Relaxed structures from a DFT study of AlCpCl2 adsorbed on Al-terminated Al3Ta(110)

They can include metastable forms and reference structures, such as a clean host or a free molecule. Learned potentials proposed many of the starting structures, and made any amorphous part.

A slab (Al67C5Cl2H5Ta18), relaxed in rev-vdW-DF2 with the first 48 atoms held:
97
Lattice="10.8783 0 0 -2.7196 12.8247 0 0 0 25" pbc="T T F"
Al 1.36 2.138 6
Al 4.079 2.138 6
Al 6.799 2.138 6
Al 9.518 2.138 6
Al -1.36 6.412 6
Al 1.36 6.412 6
Al 4.079 6.412 6
Al 6.799 6.412 6
Al -1.36 10.687 6
Al 1.36 10.687 6
Al 4.079 10.687 6
Al 6.799 10.687 6
Al 0 0 7.36
Ta 2.72 0 7.36
Al 5.439 0 7.36
Ta 8.159 0 7.36
Ta 0 4.275 7.36
Al 2.72 4.275 7.36
Ta 5.439 4.275 7.36
Al 8.159 4.275 7.36
Al 0 8.55 7.36
Ta 2.72 8.55 7.36
Al 5.439 8.55 7.36
Ta 8.159 8.55 7.36
Al 1.36 2.138 8.72
Al 4.079 2.138 8.72
Al 6.799 2.138 8.72
Al 9.518 2.138 8.72
Al -1.36 6.412 8.72
Al 1.36 6.412 8.72
Al 4.079 6.412 8.72
Al 6.799 6.412 8.72
Al -1.36 10.687 8.72
Al 1.36 10.687 8.72
Al 4.079 10.687 8.72
Al 6.799 10.687 8.72
Ta 0 0 10.079
Al 2.72 0 10.079
Ta 5.439 0 10.079
Al 8.159 0 10.079
Al 0 4.275 10.079
Ta 2.72 4.275 10.079
Al 5.439 4.275 10.079
Ta 8.159 4.275 10.079
Ta 0 8.55 10.079
Al 2.72 8.55 10.079
Ta 5.439 8.55 10.079
Al 8.159 8.55 10.079
Al 1.36 2.141 11.413
Al 4.077 2.139 11.415
Al 6.802 2.135 11.409
Al 9.519 2.136 11.409
Al -1.36 6.409 11.391
Al 1.361 6.422 11.417
Al 4.078 6.422 11.416
Al 6.798 6.409 11.392
Al -1.355 10.691 11.414
Al 1.359 10.685 11.418
Al 4.08 10.685 11.419
Al 6.796 10.691 11.413
Ta 2.716 -0.001 12.776
Ta -0.005 4.286 12.774
Ta 5.445 4.286 12.778
Ta 8.159 8.546 12.777
Ta 5.445 12.823 12.773
Ta 2.719 8.562 12.893
Al 0.001 0.01 12.995
Al 5.439 0.004 12.975
Al 8.16 4.249 12.981
Al 2.719 4.288 13.038
Al -0.015 8.541 12.996
Al 5.454 8.541 12.994
Al 1.362 2.143 14.05
Al 6.796 2.144 14.047
Al 9.519 2.14 14.045
Al 6.836 6.392 14.006
Al 9.485 6.391 14.006
Al -1.377 10.7 14.045
Al 6.815 10.701 14.045
Al 4.081 2.147 14.051
Al 1.294 6.361 14.107
Al 4.144 6.363 14.105
Al 1.319 10.729 14.1
Al 4.122 10.729 14.101
Al 2.719 8.342 15.587
H 1.362 12.493 16.198
H 4.058 12.501 16.194
Cl 1.061 6.902 16.454
Cl 4.384 6.905 16.451
C 1.993 11.646 16.46
C 3.431 11.65 16.459
C 1.558 10.425 16.979
C 3.875 10.431 16.976
H 4.91 10.137 17.146
H 0.526 10.124 17.151
C 2.72 9.618 17.272
H 2.723 8.811 18.008

A slab (Al67C5Cl2H5Ta18), relaxed in rev-vdW-DF2 with the first 48 atoms held:
97
Lattice="10.8783 0 0 -2.7196 12.8247 0 0 0 25" pbc="T T F"
Al 1.36 2.138 6
Al 4.079 2.138 6
Al 6.799 2.138 6
Al 9.518 2.138 6
Al -1.36 6.412 6
Al 1.36 6.412 6
Al 4.079 6.412 6
Al 6.799 6.412 6
Al -1.36 10.687 6
Al 1.36 10.687 6
Al 4.079 10.687 6
Al 6.799 10.687 6
Al 0 0 7.36
Ta 2.72 0 7.36
Al 5.439 0 7.36
Ta 8.159 0 7.36
Ta 0 4.275 7.36
Al 2.72 4.275 7.36
Ta 5.439 4.275 7.36
Al 8.159 4.275 7.36
Al 0 8.55 7.36
Ta 2.72 8.55 7.36
Al 5.439 8.55 7.36
Ta 8.159 8.55 7.36
Al 1.36 2.138 8.72
Al 4.079 2.138 8.72
Al 6.799 2.138 8.72
Al 9.518 2.138 8.72
Al -1.36 6.412 8.72
Al 1.36 6.412 8.72
Al 4.079 6.412 8.72
Al 6.799 6.412 8.72
Al -1.36 10.687 8.72
Al 1.36 10.687 8.72
Al 4.079 10.687 8.72
Al 6.799 10.687 8.72
Ta 0 0 10.079
Al 2.72 0 10.079
Ta 5.439 0 10.079
Al 8.159 0 10.079
Al 0 4.275 10.079
Ta 2.72 4.275 10.079
Al 5.439 4.275 10.079
Ta 8.159 4.275 10.079
Ta 0 8.55 10.079
Al 2.72 8.55 10.079
Ta 5.439 8.55 10.079
Al 8.159 8.55 10.079
Al 1.362 2.134 11.392
Al 4.08 2.145 11.425
Al 6.799 2.141 11.42
Al 9.519 2.131 11.388
Al -1.359 6.416 11.405
Al 1.365 6.418 11.404
Al 4.081 6.41 11.429
Al 6.797 6.408 11.392
Al -1.362 10.687 11.41
Al 1.36 10.69 11.415
Al 4.078 10.687 11.419
Al 6.799 10.687 11.413
Ta 2.709 0.012 12.78
Ta 8.159 0.011 12.783
Ta 0.009 4.274 12.767
Ta 2.711 8.543 12.783
Ta 8.157 8.55 12.788
Ta 5.451 4.276 12.878
Al 5.437 0.007 13.046
Al 2.72 4.28 12.994
Al 8.185 4.258 12.978
Al 5.433 8.549 13.019
Al -0.005 8.563 12.995
Al 8.151 12.803 12.992
Al 1.318 2.121 14.003
Al 9.531 2.133 14.005
Al -1.345 6.413 14.036
Al 1.331 6.426 14.026
Al 6.848 6.428 13.996
Al 4.025 2.084 14.127
Al 6.835 2.112 14.103
Al 4.038 6.473 14.142
Al -1.358 10.697 14.051
Al 1.36 10.688 14.054
Al 4.074 10.685 14.06
Al 6.789 10.692 14.055
Al 5.282 4.247 15.598
Cl 3.699 2.66 16.429
Cl 4.236 6.162 16.514
H 9.064 1.75 16.57
C 8.395 2.601 16.714
H 9.803 4.344 16.659
C 8.793 3.971 16.819
C 7.024 2.503 16.954
H 6.448 1.586 17.079
C 7.68 4.726 17.143
C 6.522 3.85 17.209
H 7.658 5.799 17.328
H 5.748 4.011 17.969

A slab (Al67C5Cl2H5Ta18), relaxed in rev-vdW-DF2 with the first 48 atoms held:
97
Lattice="10.8783 0 0 -2.7196 12.8247 0 0 0 25" pbc="T T F"
Al 1.36 2.138 6
Al 4.079 2.138 6
Al 6.799 2.138 6
Al 9.518 2.138 6
Al -1.36 6.412 6
Al 1.36 6.412 6
Al 4.079 6.412 6
Al 6.799 6.412 6
Al -1.36 10.687 6
Al 1.36 10.687 6
Al 4.079 10.687 6
Al 6.799 10.687 6
Al 0 0 7.36
Ta 2.72 0 7.36
Al 5.439 0 7.36
Ta 8.159 0 7.36
Ta 0 4.275 7.36
Al 2.72 4.275 7.36
Ta 5.439 4.275 7.36
Al 8.159 4.275 7.36
Al 0 8.55 7.36
Ta 2.72 8.55 7.36
Al 5.439 8.55 7.36
Ta 8.159 8.55 7.36
Al 1.36 2.138 8.72
Al 4.079 2.138 8.72
Al 6.799 2.138 8.72
Al 9.518 2.138 8.72
Al -1.36 6.412 8.72
Al 1.36 6.412 8.72
Al 4.079 6.412 8.72
Al 6.799 6.412 8.72
Al -1.36 10.687 8.72
Al 1.36 10.687 8.72
Al 4.079 10.687 8.72
Al 6.799 10.687 8.72
Ta 0 0 10.079
Al 2.72 0 10.079
Ta 5.439 0 10.079
Al 8.159 0 10.079
Al 0 4.275 10.079
Ta 2.72 4.275 10.079
Al 5.439 4.275 10.079
Ta 8.159 4.275 10.079
Ta 0 8.55 10.079
Al 2.72 8.55 10.079
Ta 5.439 8.55 10.079
Al 8.159 8.55 10.079
Al 1.36 2.135 11.413
Al 4.079 2.139 11.409
Al 6.796 2.141 11.409
Al 9.521 2.136 11.415
Al -1.359 6.415 11.419
Al 1.355 6.409 11.414
Al 4.082 6.409 11.413
Al 6.798 6.415 11.42
Al -1.361 10.678 11.417
Al 1.359 10.691 11.391
Al 4.08 10.691 11.392
Al 6.8 10.678 11.416
Ta 0.003 4.277 12.777
Ta 5.434 4.278 12.774
Ta 2.719 8.554 12.777
Ta 0.005 12.815 12.773
Ta 5.433 12.815 12.777
Ta 8.158 8.54 12.893
Al 5.438 0.027 12.981
Al 2.718 4.266 12.995
Al 8.158 4.272 12.977
Al 0.014 8.559 12.996
Al 5.424 8.559 12.995
Al 8.159 12.813 13.037
Al 1.357 2.132 14.05
Al 4.079 2.135 14.045
Al 6.802 2.132 14.047
Al 1.376 6.401 14.045
Al 4.062 6.4 14.044
Al 1.394 10.71 14.006
Al 4.042 10.708 14.006
Al 9.517 2.129 14.051
Al -1.321 6.374 14.1
Al 6.756 6.372 14.102
Al -1.293 10.741 14.105
Al 6.734 10.739 14.104
Al 8.158 8.765 15.588
H 6.793 4.622 16.205
H 9.489 4.61 16.207
Cl 6.497 10.209 16.45
C 7.425 5.468 16.467
C 8.864 5.462 16.469
Cl -1.061 10.203 16.453
C 6.991 6.691 16.983
C 9.308 6.681 16.986
H -0.535 6.974 17.157
H 5.958 6.994 17.151
C 8.152 7.496 17.278
H 8.155 8.304 18.012
